Relaxed structures: P3112 V6C5(0001) on P63/mmc Ru(10-11)

3 cells of V6C5(0001) on 5 of Ru(10-11), with [11-20] along [2-1-1-3]; the film is strained by +3.3% and −5.0% in the plane and +0.7% along its normal. The learned potential PET-MAD placed the film on the substrate, for up to three pairs of terminations. DFT then relaxed up to 6 Å on each side of the interface, with the rest of the substrate held and the rest of the film rigid, and the same atoms of each slab alone.

The interface (45 C, 60 Ru and 54 V atoms), relaxed in r2SCAN+rVV10:
159
Lattice="1.3496 4.8653 0 -12.1462 4.8653 0 0 0 40.32" pbc="T T F"
Ru -10.798 4.692 7.375
Ru -8.099 4.692 7.375
Ru -5.4 4.692 7.375
Ru -2.7 4.692 7.375
Ru -0.001 4.692 7.375
Ru -4.049 2.472 7.659
Ru -1.35 2.472 7.659
Ru -10.797 7.337 7.659
Ru -8.098 7.337 7.659
Ru -5.398 7.337 7.659
Ru -0.002 0.918 9.331
Ru -9.449 5.783 9.331
Ru -6.75 5.783 9.331
Ru -4.051 5.783 9.331
Ru -1.352 5.783 9.331
Ru -8.098 3.544 9.635
Ru -5.399 3.544 9.635
Ru -2.7 3.544 9.635
Ru 0 3.544 9.635
Ru -9.448 8.409 9.635
Ru -4.049 2.057 11.384
Ru -1.35 2.057 11.384
Ru -10.797 6.922 11.384
Ru -8.098 6.922 11.384
Ru -5.399 6.922 11.384
Ru -9.448 4.677 11.721
Ru -6.748 4.677 11.721
Ru -4.049 4.677 11.721
Ru -1.35 4.677 11.721
Ru -10.797 9.542 11.721
Ru -5.395 3.179 13.431
Ru -2.701 3.189 13.429
Ru -0.007 3.187 13.407
Ru -6.743 8.037 13.419
Ru -9.439 8.052 13.406
Ru -10.794 5.803 13.746
Ru -8.09 5.781 13.745
Ru -1.35 0.946 13.753
Ru -5.39 5.791 13.76
Ru -2.694 5.807 13.765
Ru -9.437 4.295 15.451
Ru -6.753 4.317 15.494
Ru -4.021 4.33 15.491
Ru -1.348 4.353 15.492
Ru -10.783 9.185 15.458
Ru -9.414 6.905 15.741
Ru -2.693 2.094 15.829
Ru -0.013 2.081 15.773
Ru -6.754 6.916 15.829
Ru -4.043 6.935 15.824
Ru -1.334 0.586 17.509
Ru -10.832 5.436 17.463
Ru -8.044 5.398 17.623
Ru -5.413 5.376 17.573
Ru -2.685 5.479 17.568
Ru -10.7 7.949 17.747
Ru -6.813 3.135 17.843
Ru -8.104 7.98 17.817
Ru -4.05 3.202 17.883
Ru -1.376 3.19 17.886
C -4.151 6.674 18.606
C -9.576 4.872 18.828
C 0.251 3.999 18.869
V -6.316 6.03 19.942
V 0.081 2.233 20.014
V -2.738 2.669 20.013
V -8.368 3.862 20.046
V -3.552 5.38 20.035
V -9.894 9.213 19.986
V -9.227 6.496 20.052
V -5.564 3.23 20.152
V -0.71 4.888 20.234
C -5.161 4.885 21.148
C -10.829 5.968 21.126
C -8.719 8.131 21.148
C -1.525 1.627 21.186
C -4.388 2.136 21.206
C -2.324 4.277 21.169
C -7.959 5.468 21.151
C -5.849 7.573 21.168
C 0.524 3.8 21.288
V -0.187 0.598 22.311
V -3.827 3.811 22.337
V -6.852 4.406 22.336
V -9.675 4.763 22.336
V -4.727 6.368 22.346
V -7.387 7.096 22.304
V -10.46 7.626 22.348
V -1.152 3.119 22.364
V -1.928 5.981 22.39
C 0.139 2.179 23.578
C -2.741 2.666 23.584
C -8.41 3.812 23.567
C -3.473 5.413 23.581
C -6.331 5.928 23.571
C -9.919 9.161 23.568
V -1.449 1.719 24.792
V -2.384 4.26 24.803
V -5.048 4.962 24.792
V -10.931 5.882 24.803
V -5.982 7.504 24.803
V -8.647 8.206 24.792
V -4.273 2.087 24.852
V 0.675 3.709 24.852
V -7.872 5.331 24.852
C -0.316 0.5 25.982
C -1.035 3.233 25.96
C -3.915 3.744 25.982
C -6.746 4.302 25.97
C -9.582 4.855 25.96
C -1.797 5.923 25.97
C -4.634 6.476 25.96
C -7.514 6.987 25.982
C -10.344 7.545 25.97
V -2.564 2.722 27.137
V -5.622 3.269 27.091
V -0.674 4.891 27.091
V -6.163 5.966 27.137
V -9.221 6.513 27.091
V -9.762 9.21 27.137
V 0.108 2.016 27.156
V -8.439 3.638 27.156
V -3.491 5.26 27.156
C -1.472 1.563 28.369
C -2.213 4.303 28.37
C -5.071 4.806 28.369
C -10.76 5.925 28.37
C -5.812 7.547 28.37
C -8.67 8.05 28.369
V -6.63 4.238 29.52
V -1.681 5.859 29.52
V -10.228 7.481 29.52
V -0.21 0.605 29.608
V -1.122 3.162 29.622
V -3.808 3.849 29.608
V -9.669 4.784 29.622
V -4.721 6.406 29.622
V -7.407 7.092 29.608
C -5.513 3.203 30.739
C -0.565 4.824 30.739
C -9.112 6.446 30.739
C 0.188 2.128 30.801
C -2.659 2.666 30.785
C -8.359 3.75 30.801
C -3.411 5.371 30.801
C -6.258 5.909 30.785
C -9.857 9.153 30.785
V -4.221 2.085 31.794
V 0.728 3.707 31.794
V -7.82 5.329 31.794
V -1.601 1.502 31.893
V -2.145 4.399 31.886
V -5.199 4.745 31.893
V -10.693 6.02 31.886
V -5.744 7.642 31.886
V -8.798 7.989 31.893
C -6.689 4.291 32.996
C -1.741 5.913 32.996
C -10.288 7.535 32.996

The strained slab of P3112 V6C5(0001) alone (45 C and 54 V atoms), relaxed in r2SCAN+rVV10:
99
Lattice="1.3496 4.8653 0 -12.1462 4.8653 0 0 0 28" pbc="T T F"
C -1.13 3.255 6.974
C -9.677 4.877 6.974
C -4.729 6.499 6.974
V 0.057 2.221 8.051
V -2.604 2.753 8.051
V -8.491 3.843 8.051
V -3.542 5.465 8.051
V -6.203 5.996 8.051
V -9.802 9.24 8.051
V -5.643 3.15 8.153
V -0.695 4.771 8.154
V -9.242 6.393 8.154
C -1.513 1.612 9.174
C -4.391 2.151 9.18
C 0.557 3.773 9.18
C -2.273 4.31 9.201
C -5.112 4.856 9.174
C -7.99 5.395 9.18
C -10.82 5.932 9.201
C -5.871 7.554 9.201
C -8.711 8.099 9.174
V -0.209 0.566 10.348
V -3.808 3.81 10.348
V -7.407 7.053 10.348
V -1.127 3.111 10.406
V -6.863 4.365 10.386
V -9.674 4.733 10.406
V -1.915 5.987 10.386
V -4.726 6.354 10.406
V -10.462 7.609 10.386
C 0.143 2.157 11.604
C -2.72 2.653 11.602
C -8.405 3.778 11.604
C -3.456 5.4 11.604
C -6.319 5.897 11.602
C -9.918 9.14 11.602
V -1.439 1.7 12.822
V -2.373 4.241 12.832
V -5.037 4.943 12.822
V -10.92 5.863 12.832
V -5.972 7.484 12.832
V -8.636 8.187 12.822
V -4.263 2.068 12.881
V 0.686 3.69 12.881
V -7.862 5.312 12.881
C -0.306 0.481 14.012
C -1.024 3.214 13.989
C -3.905 3.724 14.012
C -6.735 4.282 14
C -9.572 4.835 13.989
C -1.787 5.904 14
C -4.623 6.457 13.989
C -7.504 6.968 14.012
C -10.334 7.526 14
V -5.612 3.25 15.12
V -0.664 4.872 15.12
V -9.211 6.494 15.12
V 0.118 1.997 15.186
V -2.554 2.703 15.166
V -8.429 3.619 15.186
V -3.481 5.241 15.186
V -6.153 5.947 15.166
V -9.752 9.19 15.166
C -1.462 1.544 16.398
C -2.203 4.284 16.4
C -5.06 4.787 16.398
C -10.75 5.906 16.4
C -5.802 7.528 16.4
C -8.659 8.031 16.398
V -0.199 0.586 17.637
V -3.798 3.829 17.637
V -6.619 4.218 17.55
V -1.671 5.84 17.55
V -7.397 7.073 17.637
V -10.218 7.462 17.55
V -1.112 3.143 17.652
V -9.659 4.764 17.652
V -4.711 6.386 17.652
C 0.199 2.109 18.831
C -2.649 2.647 18.815
C -5.503 3.183 18.768
C -8.349 3.73 18.831
C -0.554 4.805 18.768
C -3.4 5.352 18.831
C -6.248 5.89 18.815
C -9.101 6.427 18.768
C -9.846 9.133 18.815
V -4.21 2.066 19.823
V 0.738 3.688 19.823
V -7.809 5.31 19.823
V -1.59 1.483 19.923
V -2.135 4.379 19.916
V -5.189 4.726 19.923
V -10.682 6.001 19.916
V -5.734 7.623 19.916
V -8.788 7.97 19.923
C -6.679 4.272 21.025
C -1.73 5.894 21.025
C -10.278 7.515 21.025
